Relaxed structures from a DFT study of gaseous InMe3(py); name: trimethyl(pyridine)indium

They can include metastable forms and fragments. An ion may have rearranged or come apart. Learned potentials proposed many of the starting structures.

The neutral form of InMe3(py) (8 C, 14 H, 1 In and 1 N atoms, singlet), relaxed in ωB97X-D3(BJ):
24
pbc="F F F"
In -0.159 -0.079 -1.66
C 1.734 0.87 -2.12
H 1.779 1.89 -1.706
H 2.579 0.296 -1.707
H 1.888 0.948 -3.209
C -0.298 -2.24 -1.802
H -0.62 -2.542 -2.812
H -1.039 -2.643 -1.091
H 0.669 -2.734 -1.61
C -1.973 1.105 -1.803
H -2.404 1.029 -2.815
H -1.789 2.174 -1.609
H -2.741 0.752 -1.094
C 0.635 -0.972 1.373
C 0.815 -0.937 2.753
C 0.351 0.173 3.458
C -0.272 1.205 2.757
C -0.408 1.084 1.376
N 0.039 0.019 0.706
H 0.974 -1.819 0.769
H 1.309 -1.768 3.262
H 0.474 0.234 4.543
H -0.651 2.093 3.268
H -0.892 1.859 0.775

The cation of InMe3(py) (8 C, 14 H, 1 In and 1 N atoms, charge +1, doublet), relaxed in ωB97X-D3(BJ):
24
pbc="F F F"
In -0.666 -0.325 -1.435
C 1.606 0.768 -2.14
H 1.448 1.739 -1.661
H 2.269 0.045 -1.656
H 1.452 0.69 -3.221
C -0.091 -2.317 -1.839
H -0.24 -2.546 -2.903
H -0.704 -3.012 -1.245
H 0.969 -2.478 -1.594
C -1.869 1.362 -1.847
H -2.144 1.381 -2.911
H -1.335 2.294 -1.609
H -2.793 1.319 -1.251
C 0.495 -1.044 1.423
C 0.818 -0.934 2.77
C 0.452 0.227 3.452
C -0.225 1.235 2.763
C -0.51 1.046 1.417
N -0.153 -0.071 0.762
H 0.758 -1.934 0.846
H 1.344 -1.748 3.272
H 0.69 0.345 4.513
H -0.532 2.157 3.26
H -1.041 1.803 0.835

The anion of InMe3(py) (8 C, 14 H, 1 In and 1 N atoms, charge -1, doublet), relaxed in ωB97X-D3(BJ):
24
pbc="F F F"
In -0.112 -0.506 -1.362
C 1.724 0.211 -2.33
H 1.836 1.301 -2.192
H 2.616 -0.274 -1.898
H 1.722 0.01 -3.417
C -0.25 -2.684 -1.127
H -0.363 -3.18 -2.107
H -1.119 -2.966 -0.508
H 0.655 -3.096 -0.648
C -1.924 0.47 -2.126
H -2.067 0.286 -3.205
H -1.869 1.563 -1.978
H -2.823 0.107 -1.598
C 0.107 1.579 0.973
C 0.217 2.094 2.239
C 0.28 1.228 3.376
C 0.219 -0.173 3.09
C 0.107 -0.619 1.797
N 0.048 0.222 0.7
H 0.058 2.237 0.099
H 0.255 3.182 2.361
H 0.368 1.611 4.395
H 0.258 -0.912 3.897
H 0.059 -1.689 1.571

The neutral form of InMe2(py) (7 C, 11 H, 1 In and 1 N atoms, doublet), relaxed in ωB97X-D3(BJ):
20
pbc="F F F"
In -1.277 -1.014 1.445
C 0.312 -2.509 1.643
H 1.304 -2.032 1.569
H 0.242 -2.994 2.63
H 0.242 -3.301 0.88
C -1.144 0.796 2.672
H -1.31 0.539 3.731
H -0.14 1.247 2.586
H -1.896 1.551 2.393
C 0.429 -0.7 -1.35
C 1.003 -0.146 -2.491
C 0.807 1.212 -2.744
C 0.046 1.962 -1.847
C -0.489 1.323 -0.732
N -0.3 0.022 -0.495
H 0.555 -1.757 -1.099
H 1.593 -0.771 -3.165
H 1.242 1.681 -3.631
H -0.131 3.028 -2.003
H -1.088 1.862 0.007

The cation of InMe2(py) (7 C, 11 H, 1 In and 1 N atoms, charge +1, singlet), relaxed in ωB97X-D3(BJ):
20
pbc="F F F"
In -0.383 -0.706 1.72
C 0.324 -2.681 1.594
H 1.402 -2.683 1.372
H 0.159 -3.208 2.543
H -0.205 -3.221 0.794
C -1.287 0.91 2.712
H -1.566 0.625 3.735
H -0.591 1.761 2.761
H -2.195 1.224 2.174
C 0.666 -0.633 -1.259
C 0.962 -0.154 -2.528
C 0.634 1.167 -2.839
C 0.02 1.961 -1.869
C -0.241 1.408 -0.623
N 0.077 0.136 -0.326
H 0.904 -1.659 -0.968
H 1.441 -0.81 -3.258
H 0.854 1.573 -3.83
H -0.255 2.998 -2.073
H -0.719 1.991 0.169

The anion of InMe2(py) (7 C, 11 H, 1 In and 1 N atoms, charge -1, singlet), relaxed in ωB97X-D3(BJ):
20
pbc="F F F"
In 2.211 -0.784 1.459
C -0.013 -0.695 2.026
H -0.148 -1.014 3.077
H -0.483 0.298 1.901
H -0.573 -1.415 1.393
C 2.618 -2.491 2.902
H 2.455 -2.129 3.937
H 3.638 -2.912 2.844
H 1.891 -3.309 2.729
C -2.509 1.181 -1.97
C -1.6 0.725 -1.014
C -0.238 0.94 -1.231
C 0.143 1.603 -2.399
C -0.848 2.017 -3.29
N -2.154 1.818 -3.091
H -3.586 1.027 -1.826
H -1.94 0.209 -0.113
H 0.513 0.598 -0.509
H 1.199 1.792 -2.611
H -0.578 2.54 -4.216
